Relaxed structures from a DFT study of the fcc Ir(111) / 7 atomic planes of N-terminated rock-salt TiN(111) / fcc Ir(111) junction

They can include metastable forms and reference structures, such as a clean host or a free molecule. Learned potentials proposed many of the starting structures, and made any amorphous part.

The stack (Ir154N52Ti39), relaxed in r2SCAN under constraints:
245
Lattice="10.8468 0 0 -5.4234 9.3936 0 0 0 42" pbc="T T F"
Ir 0 1.566 6.5
Ir 2.712 1.566 6.5
Ir 5.423 1.566 6.5
Ir 8.135 1.566 6.5
Ir -1.356 3.914 6.5
Ir 1.356 3.914 6.5
Ir 4.068 3.914 6.5
Ir 6.779 3.914 6.5
Ir -2.712 6.262 6.5
Ir 0 6.262 6.5
Ir 2.712 6.262 6.5
Ir 5.423 6.262 6.5
Ir -4.068 8.611 6.5
Ir -1.356 8.611 6.5
Ir 1.356 8.611 6.5
Ir 4.068 8.611 6.5
Ir 1.356 0.783 8.723
Ir 4.068 0.783 8.723
Ir 6.779 0.783 8.723
Ir 9.491 0.783 8.723
Ir 0 3.131 8.723
Ir 2.712 3.131 8.723
Ir 5.423 3.131 8.723
Ir 8.135 3.131 8.723
Ir -1.356 5.48 8.723
Ir 1.356 5.48 8.723
Ir 4.068 5.48 8.723
Ir 6.779 5.48 8.723
Ir -2.712 7.828 8.723
Ir 0 7.828 8.723
Ir 2.712 7.828 8.723
Ir 5.423 7.828 8.723
Ir 2.716 0.006 10.923
Ir 10.838 0.007 10.929
Ir 1.359 2.348 10.935
Ir 9.481 2.344 10.923
Ir 4.078 2.353 10.924
Ir 6.782 2.35 10.928
Ir -0.004 4.685 10.934
Ir 2.719 4.691 10.927
Ir 5.427 4.706 10.925
Ir 8.13 4.701 10.925
Ir -1.359 7.046 10.92
Ir 1.353 7.032 10.922
Ir 4.06 7.041 10.932
Ir -4.076 7.059 10.924
Ir 0.003 9.388 10.92
Ir 2.711 9.385 10.924
Ir 8.143 1.549 13.142
Ir -1.395 3.889 13.149
Ir -0.027 6.22 13.147
Ir 5.385 6.298 13.149
Ir -0.034 1.574 13.164
Ir 2.768 1.601 13.158
Ir 5.487 1.566 13.152
Ir 1.37 3.872 13.173
Ir 4.123 3.94 13.152
Ir 6.805 3.952 13.157
Ir 2.708 6.201 13.154
Ir -2.759 6.293 13.152
Ir 1.373 8.548 13.155
Ir -1.346 8.614 13.158
Ir 4.036 8.611 13.168
Ir -4.086 8.674 13.152
Ir 6.887 0.618 15.297
Ir 4.205 0.816 15.324
Ir 1.446 1.005 15.334
Ir -0.366 3.003 15.315
Ir 5.736 3.064 15.33
Ir 1.174 5.258 15.343
Ir -1.534 5.472 15.298
Ir 6.59 5.612 15.322
Ir 2.745 7.584 15.332
Ir -0.006 7.713 15.318
Ir -2.769 7.937 15.326
Ir 5.383 8.118 15.318
Ir 2.994 3.28 15.356
N -1.199 2.437 17.066
N 6.632 3.119 17.142
N 7.514 0.274 17.164
N 1.684 1.659 17.231
N 3.689 3.872 17.158
N 0.914 4.632 17.239
N -2.041 5.285 17.225
N 5.842 5.937 17.158
N 2.974 6.779 17.163
N 5.037 8.861 17.157
N 4.54 0.955 17.285
N 0.02 7.514 17.294
N -2.901 8.143 17.293
Ti 7.974 1.975 18.02
Ti -0.001 1.153 18.076
Ti 4.982 2.673 18.148
Ti -0.776 4.082 18.106
Ti 7.115 4.783 18.125
Ti 4.158 5.524 18.125
Ti 6.254 7.636 18.138
Ti 3.351 8.459 18.136
Ti 2.902 0.45 18.202
Ti 2.085 3.353 18.214
Ti 1.293 6.3 18.16
Ti -1.632 6.965 18.178
Ti 0.433 9.209 18.178
N 9.208 0.735 19.451
N 6.269 1.455 19.482
N 3.332 2.163 19.52
N 0.429 2.891 19.488
N 8.363 3.597 19.454
N 5.419 4.32 19.47
N 2.519 5.068 19.501
N -0.392 5.782 19.506
N -3.333 6.489 19.493
N 4.604 7.221 19.475
N 1.694 7.966 19.492
N -1.245 8.672 19.532
N -4.177 9.386 19.51
Ti 6.7 3.108 20.64
Ti 7.551 0.246 20.676
Ti 4.594 0.971 20.702
Ti 1.663 1.693 20.735
Ti -1.217 2.406 20.651
Ti 3.75 3.849 20.695
Ti 0.833 4.6 20.713
Ti -2.07 5.316 20.665
Ti 5.834 5.994 20.657
Ti 2.927 6.739 20.681
Ti 0.026 7.498 20.692
Ti -2.928 8.196 20.7
Ti 5.024 8.899 20.691
N 7.105 4.809 21.825
N 2.928 0.486 21.913
N 0.019 1.197 21.919
N 7.96 1.923 21.86
N 5.026 2.643 21.864
N 2.084 3.367 21.92
N -0.813 4.102 21.869
N 4.169 5.535 21.869
N 1.258 6.269 21.903
N -1.661 6.987 21.866
N 6.249 7.706 21.868
N 3.352 8.429 21.887
N 0.441 9.163 21.888
Ti 9.203 0.758 23.249
Ti 6.304 1.424 23.2
Ti 8.398 3.635 23.156
Ti 5.437 4.293 23.184
Ti 2.521 5.053 23.248
Ti -0.397 5.813 23.216
Ti -3.38 6.489 23.18
Ti 4.545 7.22 23.203
Ti 1.674 7.96 23.19
Ti -1.257 8.637 23.212
Ti 1.209 0.003 23.341
Ti 3.367 2.116 23.285
Ti 0.503 2.911 23.344
N 6.734 3.145 24.068
N 3.79 3.817 24.138
N -2.105 5.326 24.082
N 5.812 5.984 24.075
N -2.961 8.146 24.116
N 7.557 0.234 24.196
N 4.662 0.934 24.17
N -1.208 2.462 24.175
N 0.827 4.622 24.237
N 2.888 6.732 24.215
N 0.013 7.513 24.213
N 4.965 8.877 24.214
N 1.719 1.677 24.318
Ir 8.141 0.786 26.032
Ir 5.426 0.998 26.032
Ir 2.691 1.206 26.049
Ir -1.245 3.129 26.045
Ir 6.93 3.286 26.046
Ir 4.219 3.474 26.049
Ir 0.351 5.4 26.033
Ir -2.375 5.584 26.042
Ir 5.721 5.769 26.048
Ir 2.944 5.931 26.047
Ir -0.783 7.85 26.022
Ir -3.583 8.037 26.015
Ir 4.493 8.186 26.044
Ir 6.983 1.735 28.212
Ir 9.722 1.722 28.196
Ir 1.565 1.774 28.23
Ir 4.247 1.818 28.201
Ir 0.227 4.033 28.205
Ir 5.646 4.139 28.212
Ir 8.355 4.082 28.218
Ir 2.914 4.153 28.201
Ir -1.079 6.434 28.209
Ir 1.583 6.46 28.205
Ir 4.322 6.495 28.204
Ir 7.066 6.472 28.205
Ir -2.43 8.843 28.182
Ir 0.262 8.804 28.205
Ir 2.965 8.783 28.202
Ir 5.71 8.828 28.205
Ir 1.597 0.204 30.435
Ir 4.305 0.2 30.426
Ir 7.015 0.194 30.433
Ir 9.733 0.197 30.43
Ir 0.235 2.537 30.44
Ir 8.362 2.541 30.435
Ir 2.945 2.553 30.445
Ir 5.65 2.553 30.439
Ir -1.122 4.879 30.44
Ir 1.589 4.888 30.428
Ir 4.301 4.902 30.437
Ir 7.013 4.899 30.449
Ir -2.466 7.241 30.436
Ir 0.241 7.239 30.434
Ir 2.952 7.245 30.432
Ir 5.672 7.25 30.432
Ir 0.237 0.98 32.638
Ir 2.949 0.98 32.638
Ir 5.661 0.98 32.638
Ir 8.372 0.98 32.638
Ir -1.119 3.328 32.638
Ir 1.593 3.328 32.638
Ir 4.305 3.328 32.638
Ir 7.017 3.328 32.638
Ir -2.474 5.677 32.638
Ir 0.237 5.677 32.638
Ir 2.949 5.677 32.638
Ir 5.661 5.677 32.638
Ir -3.83 8.025 32.638
Ir -1.119 8.025 32.638
Ir 1.593 8.025 32.638
Ir 4.305 8.025 32.638
Ir 1.593 1.763 34.861
Ir 4.305 1.763 34.861
Ir 7.017 1.763 34.861
Ir 9.728 1.763 34.861
Ir 0.237 4.111 34.861
Ir 2.949 4.111 34.861
Ir 5.661 4.111 34.861
Ir 8.372 4.111 34.861
Ir -1.119 6.46 34.861
Ir 1.593 6.46 34.861
Ir 4.305 6.46 34.861
Ir 7.017 6.46 34.861
Ir -2.474 8.808 34.861
Ir 0.237 8.808 34.861
Ir 2.949 8.808 34.861
Ir 5.661 8.808 34.861

The stack (Ir155N52Ti39), relaxed in r2SCAN under constraints:
246
Lattice="10.8468 0 0 -5.4234 9.3936 0 0 0 42" pbc="T T F"
Ir 0 1.566 6.5
Ir 2.712 1.566 6.5
Ir 5.423 1.566 6.5
Ir 8.135 1.566 6.5
Ir -1.356 3.914 6.5
Ir 1.356 3.914 6.5
Ir 4.068 3.914 6.5
Ir 6.779 3.914 6.5
Ir -2.712 6.262 6.5
Ir 0 6.262 6.5
Ir 2.712 6.262 6.5
Ir 5.423 6.262 6.5
Ir -4.068 8.611 6.5
Ir -1.356 8.611 6.5
Ir 1.356 8.611 6.5
Ir 4.068 8.611 6.5
Ir 1.356 0.783 8.723
Ir 4.068 0.783 8.723
Ir 6.779 0.783 8.723
Ir 9.491 0.783 8.723
Ir 0 3.131 8.723
Ir 2.712 3.131 8.723
Ir 5.423 3.131 8.723
Ir 8.135 3.131 8.723
Ir -1.356 5.48 8.723
Ir 1.356 5.48 8.723
Ir 4.068 5.48 8.723
Ir 6.779 5.48 8.723
Ir -2.712 7.828 8.723
Ir 0 7.828 8.723
Ir 2.712 7.828 8.723
Ir 5.423 7.828 8.723
Ir 2.719 0.002 10.926
Ir 8.136 0.003 10.93
Ir 10.839 0.006 10.929
Ir 1.357 2.346 10.934
Ir 4.072 2.35 10.921
Ir 9.484 2.344 10.931
Ir 6.773 2.356 10.929
Ir 0 4.686 10.932
Ir 2.71 4.692 10.924
Ir 5.423 4.701 10.914
Ir 8.128 4.703 10.926
Ir -1.354 7.043 10.917
Ir 1.356 7.036 10.927
Ir 4.063 7.043 10.928
Ir -4.071 7.055 10.924
Ir 0.008 9.39 10.922
Ir 4.102 3.898 13.138
Ir 6.737 3.94 13.143
Ir 2.696 6.213 13.148
Ir 5.399 6.307 13.15
Ir -0.023 1.562 13.167
Ir 2.772 1.591 13.159
Ir 5.472 1.572 13.155
Ir 8.134 1.577 13.17
Ir -1.41 3.904 13.156
Ir 1.34 3.863 13.174
Ir -0.016 6.227 13.161
Ir -2.733 6.293 13.151
Ir -1.324 8.61 13.154
Ir 1.383 8.581 13.156
Ir 4.053 8.635 13.157
Ir -4.063 8.668 13.156
Ir 6.953 0.654 15.311
Ir 4.227 0.808 15.317
Ir 1.459 0.945 15.342
Ir -0.285 3.013 15.322
Ir 7.857 3.182 15.347
Ir 1.271 5.304 15.342
Ir 4.104 5.42 15.291
Ir -1.469 5.464 15.327
Ir 6.693 5.666 15.335
Ir 0.052 7.758 15.329
Ir -2.69 7.932 15.331
Ir 5.41 8.074 15.318
Ir 2.967 3.129 15.372
Ir 2.748 7.659 15.352
N 3.99 3.981 17.015
N 7.721 0.377 17.165
N 4.779 1.102 17.225
N 1.934 1.772 17.169
N -0.933 2.531 17.165
N 6.944 3.208 17.153
N 6.141 6.046 17.245
N 3.168 6.879 17.205
N 5.275 8.931 17.157
N 1.149 4.747 17.258
N -1.748 5.413 17.299
N 0.226 7.611 17.306
N -2.668 8.228 17.305
Ti 0.259 1.246 18.077
Ti 8.236 2.041 18.097
Ti 5.282 2.776 18.141
Ti 7.406 4.878 18.132
Ti 3.57 8.569 18.096
Ti 3.146 0.545 18.182
Ti 2.355 3.473 18.174
Ti -0.493 4.195 18.176
Ti 4.416 5.623 18.171
Ti 1.513 6.424 18.191
Ti -4.35 7.732 18.183
Ti 0.635 9.324 18.162
Ti -1.402 7.082 18.251
N 1.512 0.097 19.499
N 9.446 0.826 19.456
N 6.513 1.553 19.473
N 3.596 2.287 19.477
N 0.688 2.996 19.484
N 8.617 3.712 19.5
N 5.683 4.425 19.47
N 2.775 5.162 19.493
N -3.069 6.59 19.547
N 4.855 7.315 19.482
N 1.931 8.064 19.515
N -0.993 8.781 19.544
N -0.146 5.893 19.555
Ti 7.759 0.349 20.656
Ti 4.813 1.079 20.701
Ti 1.92 1.834 20.675
Ti -0.974 2.521 20.66
Ti 6.907 3.207 20.668
Ti 4.015 3.956 20.684
Ti 1.12 4.719 20.716
Ti -1.832 5.39 20.734
Ti 6.125 6.086 20.705
Ti 3.233 6.842 20.687
Ti 0.273 7.576 20.739
Ti -2.66 8.311 20.738
Ti 5.281 9.004 20.656
N 8.182 2.028 21.849
N 3.184 0.594 21.904
N 0.266 1.318 21.853
N 5.271 2.752 21.892
N 2.35 3.478 21.897
N -0.573 4.199 21.896
N 7.351 4.915 21.905
N 4.441 5.645 21.895
N 1.523 6.365 21.91
N -1.404 7.09 21.942
N -4.319 7.812 21.897
N 3.61 8.527 21.854
N 0.683 9.255 21.895
Ti 1.555 0.175 23.215
Ti 9.445 0.825 23.163
Ti 6.526 1.515 23.238
Ti 3.628 2.276 23.205
Ti 0.652 3.008 23.237
Ti 8.528 3.713 23.214
Ti 5.674 4.46 23.202
Ti 2.761 5.135 23.208
Ti 4.884 7.349 23.24
Ti 1.978 7.983 23.219
Ti -0.208 5.846 23.333
Ti -3.077 6.675 23.326
Ti -0.925 8.746 23.33
N 7.81 0.308 24.088
N -1.038 2.501 24.089
N 5.288 9.067 24.089
N 4.861 1.067 24.195
N 1.94 1.841 24.176
N 6.893 3.212 24.175
N 4.022 3.956 24.208
N 1.095 4.674 24.198
N -1.894 5.376 24.23
N 6.105 6.129 24.197
N 3.23 6.817 24.178
N 0.323 7.523 24.232
N -2.642 8.367 24.23
Ir 5.24 0.358 26.041
Ir 0.29 4.703 26.043
Ir 6.532 6.818 26.041
Ir 8 0.147 26.064
Ir 1.474 2.262 26.07
Ir -1.273 2.421 26.064
Ir 6.768 2.601 26.07
Ir 4.015 3.949 26.141
Ir -2.515 4.866 26.071
Ir 3.825 7.022 26.071
Ir 1.081 7.239 26.071
Ir -2.773 9.167 26.069
Ir 5.335 9.315 26.065
Ir 1.312 0.782 28.226
Ir 3.975 0.811 28.243
Ir 9.444 0.829 28.228
Ir 6.69 0.877 28.228
Ir 0.014 3.189 28.229
Ir 5.366 3.196 28.249
Ir 8.127 3.203 28.228
Ir -1.351 5.546 28.233
Ir 4.012 5.507 28.247
Ir 6.771 5.495 28.242
Ir 1.318 5.573 28.242
Ir -2.765 7.819 28.233
Ir 5.357 7.815 28.227
Ir -0.089 7.909 28.235
Ir 2.622 7.894 28.227
Ir 2.684 3.177 28.251
Ir -0.048 1.605 30.465
Ir 2.664 1.603 30.46
Ir 5.374 1.62 30.461
Ir 8.094 1.614 30.463
Ir -1.389 3.96 30.461
Ir 1.317 3.958 30.461
Ir 4.02 3.961 30.483
Ir 6.741 3.964 30.459
Ir -2.754 6.304 30.466
Ir -0.045 6.317 30.466
Ir 2.658 6.314 30.458
Ir 5.372 6.303 30.461
Ir -4.121 8.647 30.461
Ir -1.409 8.655 30.466
Ir 1.303 8.669 30.462
Ir 4.016 8.66 30.464
Ir 2.666 0.046 32.666
Ir 5.378 0.046 32.666
Ir 8.089 0.046 32.666
Ir 10.801 0.046 32.666
Ir 1.31 2.395 32.666
Ir 4.022 2.395 32.666
Ir 6.733 2.395 32.666
Ir 9.445 2.395 32.666
Ir -0.046 4.743 32.666
Ir 2.666 4.743 32.666
Ir 5.378 4.743 32.666
Ir 8.089 4.743 32.666
Ir -1.402 7.091 32.666
Ir 1.31 7.091 32.666
Ir 4.022 7.091 32.666
Ir 6.733 7.091 32.666
Ir 1.31 0.829 34.889
Ir 4.022 0.829 34.889
Ir 6.733 0.829 34.889
Ir 9.445 0.829 34.889
Ir -0.046 3.177 34.889
Ir 2.666 3.177 34.889
Ir 5.378 3.177 34.889
Ir 8.089 3.177 34.889
Ir -1.402 5.526 34.889
Ir 1.31 5.526 34.889
Ir 4.022 5.526 34.889
Ir 6.733 5.526 34.889
Ir -2.758 7.874 34.889
Ir -0.046 7.874 34.889
Ir 2.666 7.874 34.889
Ir 5.378 7.874 34.889

The stack (Ir157N52Ti39), relaxed in r2SCAN under constraints:
248
Lattice="10.8468 0 0 -5.4234 9.3936 0 0 0 42" pbc="T T F"
Ir 0 1.566 6.5
Ir 2.712 1.566 6.5
Ir 5.423 1.566 6.5
Ir 8.135 1.566 6.5
Ir -1.356 3.914 6.5
Ir 1.356 3.914 6.5
Ir 4.068 3.914 6.5
Ir 6.779 3.914 6.5
Ir -2.712 6.262 6.5
Ir 0 6.262 6.5
Ir 2.712 6.262 6.5
Ir 5.423 6.262 6.5
Ir -4.068 8.611 6.5
Ir -1.356 8.611 6.5
Ir 1.356 8.611 6.5
Ir 4.068 8.611 6.5
Ir 1.356 0.783 8.723
Ir 4.068 0.783 8.723
Ir 6.779 0.783 8.723
Ir 9.491 0.783 8.723
Ir 0 3.131 8.723
Ir 2.712 3.131 8.723
Ir 5.423 3.131 8.723
Ir 8.135 3.131 8.723
Ir -1.356 5.48 8.723
Ir 1.356 5.48 8.723
Ir 4.068 5.48 8.723
Ir 6.779 5.48 8.723
Ir -2.712 7.828 8.723
Ir 0 7.828 8.723
Ir 2.712 7.828 8.723
Ir 5.423 7.828 8.723
Ir 2.714 0.004 10.93
Ir 5.429 0.002 10.925
Ir 8.141 0.004 10.934
Ir 10.84 0.004 10.934
Ir 1.358 2.348 10.929
Ir 4.067 2.35 10.923
Ir 6.778 2.349 10.926
Ir 9.492 2.342 10.934
Ir 0 4.69 10.927
Ir 2.712 4.697 10.922
Ir 5.423 4.698 10.923
Ir 8.131 4.697 10.93
Ir -1.356 7.045 10.922
Ir 1.357 7.041 10.928
Ir 4.066 7.045 10.926
Ir 6.774 7.051 10.925
Ir 2.743 1.568 13.146
Ir 4.075 3.909 13.131
Ir 6.769 3.943 13.136
Ir 2.693 6.233 13.139
Ir -0.018 1.552 13.172
Ir 5.477 1.554 13.155
Ir 8.157 1.556 13.171
Ir -1.389 3.899 13.163
Ir 1.325 3.87 13.163
Ir -0.015 6.239 13.16
Ir -2.727 6.289 13.159
Ir 5.401 6.316 13.155
Ir -1.332 8.61 13.161
Ir 1.385 8.585 13.163
Ir 4.061 8.634 13.173
Ir -4.066 8.652 13.165
Ir 6.951 0.67 15.326
Ir -0.185 3.035 15.331
Ir 2.785 3.131 15.329
Ir 5.43 3.171 15.301
Ir 4.043 5.439 15.292
Ir -1.438 5.468 15.343
Ir 0.044 7.771 15.345
Ir -2.694 7.909 15.346
Ir 5.421 8.041 15.33
Ir 4.218 0.794 15.359
Ir 1.467 0.888 15.363
Ir 8.004 3.185 15.357
Ir 1.281 5.34 15.36
Ir 6.691 5.619 15.362
Ir 2.728 7.675 15.366
N 3.999 3.914 17.112
N 7.715 0.351 17.187
N 1.929 1.723 17.207
N -0.903 2.501 17.172
N 6.944 3.178 17.166
N 3.188 6.838 17.205
N 5.271 8.889 17.179
N 4.767 1.047 17.287
N 1.172 4.707 17.278
N -1.743 5.377 17.319
N 6.131 6.001 17.271
N 0.228 7.591 17.326
N -2.674 8.188 17.326
Ti 0.263 1.199 18.107
Ti 8.247 2.016 18.102
Ti 3.569 8.535 18.12
Ti 3.151 0.499 18.219
Ti 5.261 2.727 18.233
Ti 2.366 3.413 18.224
Ti -0.479 4.157 18.177
Ti 7.406 4.854 18.171
Ti 4.412 5.59 18.218
Ti 1.515 6.388 18.196
Ti -4.353 7.69 18.2
Ti 0.649 9.294 18.203
Ti -1.391 7.048 18.254
N 1.51 0.058 19.538
N 9.45 0.786 19.474
N 6.517 1.515 19.517
N 3.604 2.235 19.536
N 0.701 2.954 19.511
N 8.62 3.664 19.509
N 5.687 4.388 19.513
N 2.779 5.127 19.522
N 4.851 7.281 19.51
N 1.934 8.031 19.532
N -0.138 5.858 19.561
N -3.076 6.555 19.562
N -0.999 8.748 19.579
Ti 7.787 0.317 20.704
Ti 1.938 1.771 20.72
Ti -0.961 2.463 20.67
Ti 6.912 3.172 20.7
Ti 4.012 3.924 20.748
Ti 1.123 4.687 20.714
Ti -1.839 5.347 20.712
Ti 6.088 6.043 20.725
Ti 3.209 6.821 20.713
Ti 5.285 8.952 20.706
Ti 4.828 1.041 20.768
Ti 0.265 7.574 20.751
Ti -2.67 8.255 20.774
N 0.279 1.26 21.899
N 8.21 1.98 21.88
N 5.271 2.714 21.95
N 2.365 3.44 21.932
N -0.561 4.154 21.864
N 7.353 4.874 21.902
N 4.429 5.61 21.946
N 1.521 6.339 21.918
N -1.423 7.057 21.921
N -4.333 7.764 21.939
N 3.609 8.5 21.92
N 3.192 0.539 21.978
N 0.688 9.232 21.954
Ti 9.494 0.771 23.227
Ti 0.722 2.996 23.235
Ti 8.618 3.639 23.185
Ti 5.724 4.391 23.244
Ti 2.79 5.149 23.243
Ti -0.209 5.842 23.226
Ti 4.841 7.298 23.246
Ti 1.931 7.975 23.242
Ti 1.52 0.115 23.301
Ti 6.575 1.448 23.28
Ti 3.656 2.252 23.316
Ti -3.134 6.567 23.264
Ti -1.048 8.746 23.401
N -0.946 2.487 24.107
N 6.995 3.157 24.142
N 1.072 4.688 24.129
N -1.864 5.321 24.112
N 7.858 0.284 24.199
N 1.963 1.81 24.211
N 6.049 6.069 24.249
N 0.204 7.491 24.162
N 5.306 8.971 24.241
N 4.036 3.95 24.304
N 3.167 6.84 24.293
N -2.714 8.227 24.276
N 4.91 1.061 24.376
Ir 0.485 0.16 26.08
Ir 5.981 0.371 26.101
Ir 8.649 0.37 26.071
Ir 1.943 2.503 26.099
Ir 4.596 2.544 26.073
Ir -0.762 2.633 26.084
Ir 7.348 2.806 26.074
Ir 0.73 4.939 26.084
Ir 3.413 4.884 26.067
Ir -1.989 5.091 26.087
Ir 6.099 5.261 26.086
Ir 2.249 7.299 26.067
Ir -0.475 7.353 26.069
Ir -3.231 7.502 26.089
Ir 6.051 3.493 28.246
Ir 6.102 8.128 28.244
Ir 2.007 1.05 28.251
Ir 4.702 1.094 28.257
Ir 7.416 1.141 28.259
Ir 10.135 1.083 28.255
Ir 0.646 3.416 28.262
Ir 3.35 3.408 28.251
Ir 8.782 3.472 28.253
Ir -0.655 5.803 28.261
Ir 2.056 5.788 28.251
Ir 4.733 5.826 28.25
Ir 7.46 5.832 28.252
Ir -1.998 8.165 28.257
Ir 0.71 8.162 28.253
Ir 3.408 8.153 28.252
Ir 0.659 1.88 30.489
Ir 3.375 1.879 30.482
Ir 6.084 1.885 30.487
Ir 8.791 1.887 30.484
Ir -0.694 4.233 30.494
Ir 2.021 4.226 30.482
Ir 4.73 4.232 30.481
Ir 7.435 4.233 30.481
Ir -2.038 6.584 30.487
Ir 0.67 6.581 30.486
Ir 3.381 6.584 30.478
Ir 6.089 6.585 30.477
Ir -3.398 8.93 30.48
Ir -0.693 8.932 30.493
Ir 2.019 8.934 30.48
Ir 4.733 8.927 30.482
Ir 0.665 0.319 32.687
Ir 3.377 0.319 32.687
Ir 6.089 0.319 32.687
Ir 8.8 0.319 32.687
Ir -0.691 2.667 32.687
Ir 2.021 2.667 32.687
Ir 4.733 2.667 32.687
Ir 7.445 2.667 32.687
Ir -2.046 5.015 32.687
Ir 0.665 5.015 32.687
Ir 3.377 5.015 32.687
Ir 6.089 5.015 32.687
Ir -3.402 7.364 32.687
Ir -0.691 7.364 32.687
Ir 2.021 7.364 32.687
Ir 4.733 7.364 32.687
Ir 2.021 1.101 34.91
Ir 4.733 1.101 34.91
Ir 7.445 1.101 34.91
Ir 10.156 1.101 34.91
Ir 0.665 3.45 34.91
Ir 3.377 3.45 34.91
Ir 6.089 3.45 34.91
Ir 8.8 3.45 34.91
Ir -0.691 5.798 34.91
Ir 2.021 5.798 34.91
Ir 4.733 5.798 34.91
Ir 7.445 5.798 34.91
Ir -2.046 8.147 34.91
Ir 0.665 8.147 34.91
Ir 3.377 8.147 34.91
Ir 6.089 8.147 34.91
